Relaxed surfaces of ZnO (P42/mnm)

Miller indices refer to the conventional cell with roughly a = 5.5 Å, c = 3.2 Å. A slab's termination, or an adsorbate's site, needn't be the most stable one. Unless it was free, the lattice is the bulk crystal's, which may come from another functional.

A (100) slab (12 O and 12 Zn atoms), relaxed in r2SCAN+rVV10:
24
Lattice="3.2495 0 0 0 5.4857 0 0 0 28.3976" pbc="T T F"
O 0 3.777 7.055
Zn 0 1.961 7.369
Zn 1.625 4.541 7.64
O 1.625 1.044 7.745
O 1.625 4.473 9.731
Zn 1.625 0.936 9.797
Zn 0 3.738 10.444
O 0 1.736 10.459
Zn 0 1.758 12.473
O 0 3.75 12.461
O 1.625 1.006 13.197
Zn 1.625 4.491 13.193
Zn 1.625 0.995 15.204
O 1.625 4.479 15.201
O 0 1.736 15.936
Zn 0 3.727 15.924
O 0 3.749 17.939
Zn 0 1.747 17.953
Zn 1.625 4.549 18.601
O 1.625 1.013 18.666
O 1.625 4.442 20.653
Zn 1.625 0.945 20.758
Zn 0 3.525 21.029
O 0 1.709 21.343

A (100) slab (16 O and 16 Zn atoms), relaxed in r2SCAN+rVV10 with the first 10 atoms held:
32
Lattice="3.2495 0 0 0 5.4857 0 0 0 33.8833" pbc="T T F"
Zn 1.625 4.486 13.199
Zn 1.625 1 15.199
O 1.625 4.482 15.202
O 0 1.739 15.938
Zn 0 3.743 15.942
Zn 0 1.743 17.941
O 0 3.746 17.945
O 1.625 1.004 18.681
Zn 1.625 4.486 18.685
Zn 1.625 1 20.684
O 0 3.777 7.055
Zn 0 1.961 7.369
Zn 1.625 4.541 7.64
O 1.625 1.044 7.745
O 1.625 4.473 9.731
Zn 1.625 0.936 9.797
Zn 0 3.738 10.444
O 0 1.736 10.459
Zn 0 1.758 12.473
O 0 3.75 12.461
O 1.625 1.006 13.197
O 1.625 4.479 20.687
O 0 1.736 21.422
Zn 0 3.727 21.41
Zn 0 1.747 23.439
O 0 3.749 23.424
Zn 1.625 4.549 24.087
O 1.625 1.013 24.152
O 1.625 4.442 26.139
Zn 1.625 0.945 26.243
Zn 0 3.525 26.515
O 0 1.709 26.828
